Relaxed surfaces of CuGa2 (P4/mmm)

Miller indices refer to the conventional cell with roughly a = 2.8 Å, c = 5.8 Å. A slab's termination, or an adsorbate's site, needn't be the most stable one. Unless it was free, the lattice is the bulk crystal's, which may come from another functional.

A (101) slab (3 Cu and 6 Ga atoms), relaxed in RPBE with the first 3 atoms held:
9
Lattice="2.8949 0 0 0 6.5789 0 0 0 20.4673" pbc="T T F"
Ga 1.447 6.17 9.67
Cu 0 4.031 10.234
Ga 1.447 1.893 10.798
Ga 1.447 0.814 7.208
Cu 0 5.334 7.638
Ga 1.447 3.271 8.034
Ga 1.447 4.792 12.433
Cu 0 2.729 12.829
Ga 1.447 0.669 13.26

A (101) slab (3 Cu and 6 Ga atoms), relaxed in RPBE with the first 5 atoms held:
9
Lattice="2.8949 0 0 0 6.5789 0 0 0 20.4673" pbc="T T F"
Ga 1.447 0.814 5.958
Cu 0 5.334 6.388
Ga 1.447 3.271 6.784
Ga 1.447 6.17 8.42
Cu 0 4.031 8.984
Ga 1.447 1.98 9.174
Ga 1.447 4.751 11.179
Cu 0 2.689 11.343
Ga 1.447 0.662 11.635

A (101) slab with H added as an adsorbate (6 Cu, 12 Ga and 1 H atoms), relaxed in RPBE with the first 10 atoms held:
19
Lattice="5.7898 0 0 0 6.5789 0 0 0 20.4673" pbc="T T F"
Ga 1.447 0.814 5.958
Ga 4.342 0.814 5.958
Cu 0 5.334 6.388
Cu 2.895 5.334 6.388
Ga 1.447 3.271 6.784
Ga 4.342 3.271 6.784
Ga 1.447 6.17 8.42
Ga 4.342 6.17 8.42
Cu 0 4.031 8.984
Cu 2.895 4.031 8.984
Ga 1.447 1.937 9.249
Ga 4.342 1.985 9.208
Ga 4.342 4.729 11.171
Ga 1.447 4.947 11.156
Cu 0.096 2.689 11.334
Cu 2.799 2.689 11.334
Ga 4.342 0.697 11.657
Ga 1.447 0.747 12.32
H 1.447 0.493 13.889

A (101) slab with H added as an adsorbate (6 Cu, 12 Ga and 1 H atoms), relaxed in RPBE with the first 10 atoms held:
19
Lattice="5.7898 0 0 0 6.5789 0 0 0 20.4673" pbc="T T F"
Ga 1.447 0.814 5.958
Ga 4.342 0.814 5.958
Cu 0 5.334 6.388
Cu 2.895 5.334 6.388
Ga 1.447 3.271 6.784
Ga 4.342 3.271 6.784
Ga 1.447 6.17 8.42
Ga 4.342 6.17 8.42
Cu 0 4.031 8.984
Cu 2.895 4.031 8.984
Ga 1.447 1.985 9.238
Ga 4.342 1.981 9.201
Ga 4.342 4.856 10.975
Ga 1.447 4.819 11.074
Cu 2.907 2.75 11.443
Cu 5.777 2.75 11.443
Ga 1.447 0.705 11.722
Ga 4.342 0.676 11.657
H 4.342 3.459 12.253

A (101) slab with H added as an adsorbate (6 Cu, 12 Ga and 1 H atoms), relaxed in RPBE with the first 10 atoms held:
19
Lattice="5.7898 0 0 0 6.5789 0 0 0 20.4673" pbc="T T F"
Ga 1.447 0.814 5.958
Ga 4.342 0.814 5.958
Cu 0 5.334 6.388
Cu 2.895 5.334 6.388
Ga 1.447 3.271 6.784
Ga 4.342 3.271 6.784
Ga 1.447 6.17 8.42
Ga 4.342 6.17 8.42
Cu 0 4.031 8.984
Cu 2.895 4.031 8.984
Ga 1.432 1.986 9.192
Ga 4.358 1.986 9.192
Ga 1.419 4.74 11.174
Ga 4.371 4.74 11.174
Cu 2.895 2.732 11.3
Cu 0 2.686 11.412
Ga 1.556 0.638 11.568
Ga 4.234 0.638 11.568
H 0 1.395 12.492

A (101) slab with CH3 added as an adsorbate (1 C, 6 Cu, 12 Ga and 3 H atoms), relaxed in RPBE with the first 10 atoms held:
22
Lattice="5.7898 0 0 0 6.5789 0 0 0 20.4673" pbc="T T F"
Ga 1.447 0.814 5.958
Ga 4.342 0.814 5.958
Cu 0 5.334 6.388
Cu 2.895 5.334 6.388
Ga 1.447 3.271 6.784
Ga 4.342 3.271 6.784
Ga 1.447 6.17 8.42
Ga 4.342 6.17 8.42
Cu 0 4.031 8.984
Cu 2.895 4.031 8.984
Ga 4.343 1.987 9.193
Ga 1.447 1.934 9.251
Ga 4.343 4.719 11.172
Ga 1.449 4.954 11.151
Cu 0.101 2.685 11.329
Cu 2.796 2.684 11.326
Ga 4.344 0.692 11.613
Ga 1.448 0.751 12.385
C 1.457 0.495 14.4
H 0.553 6.539 14.722
H 2.34 6.497 14.708
H 1.485 1.482 14.883

A (101) slab with CH3 added as an adsorbate (1 C, 6 Cu, 12 Ga and 3 H atoms), relaxed in RPBE with the first 10 atoms held:
22
Lattice="5.7898 0 0 0 6.5789 0 0 0 20.4673" pbc="T T F"
Ga 1.447 0.814 5.958
Ga 4.342 0.814 5.958
Cu 0 5.334 6.388
Cu 2.895 5.334 6.388
Ga 1.447 3.271 6.784
Ga 4.342 3.271 6.784
Ga 1.447 6.17 8.42
Ga 4.342 6.17 8.42
Cu 0 4.031 8.984
Cu 2.895 4.031 8.984
Ga 1.397 1.988 9.218
Ga 4.395 1.988 9.219
Ga 1.444 4.748 11.072
Ga 4.345 4.748 11.074
Cu 2.896 2.662 11.251
Ga 1.436 0.65 11.596
Ga 4.351 0.65 11.599
Cu 0 2.775 11.779
C 0.012 3.21 13.775
H 0.027 4.291 13.96
H 0.907 2.751 14.213
H 4.897 2.774 14.216

A (101) slab (6 Cu and 12 Ga atoms), relaxed in RPBE with the first 10 atoms held:
18
Lattice="5.7898 0 0 0 6.5789 0 0 0 20.4673" pbc="T T F"
Ga 1.447 0.814 5.958
Ga 4.342 0.814 5.958
Cu 0 5.334 6.388
Cu 2.895 5.334 6.388
Ga 1.447 3.271 6.784
Ga 4.342 3.271 6.784
Ga 1.447 6.17 8.42
Ga 4.342 6.17 8.42
Cu 0 4.031 8.984
Cu 2.895 4.031 8.984
Ga 1.448 1.989 9.164
Ga 4.342 1.989 9.163
Ga 1.447 4.72 11.197
Ga 4.342 4.72 11.196
Cu -0.001 2.671 11.328
Cu 2.895 2.671 11.328
Ga 1.447 0.638 11.587
Ga 4.342 0.637 11.587
